Relaxed crystal structures

NaGdO2 (R-3m), relaxed in r2SCAN:
{"group": "R-3m", "cell": {"a": 3.464, "c": 16.553}, "sites": [["Na", "3a", 0, 0, 0], ["Gd", "3b", 0, 0, 0.5], ["O", "6c", 0, 0, 0.2386]]}

GdMnO3 (Pnma), relaxed in r2SCAN:
{"group": "Pnma", "cell": {"a": 5.836, "b": 7.45, "c": 5.329}, "sites": [["Gd", "4c", 0.0788, 0.25, 0.4832], ["Mn", "4a", 0, 0, 0], ["O", "4c", 0.4681, 0.25, 0.6041], ["O", "8d", 0.1772, 0.5505, 0.7065]]}
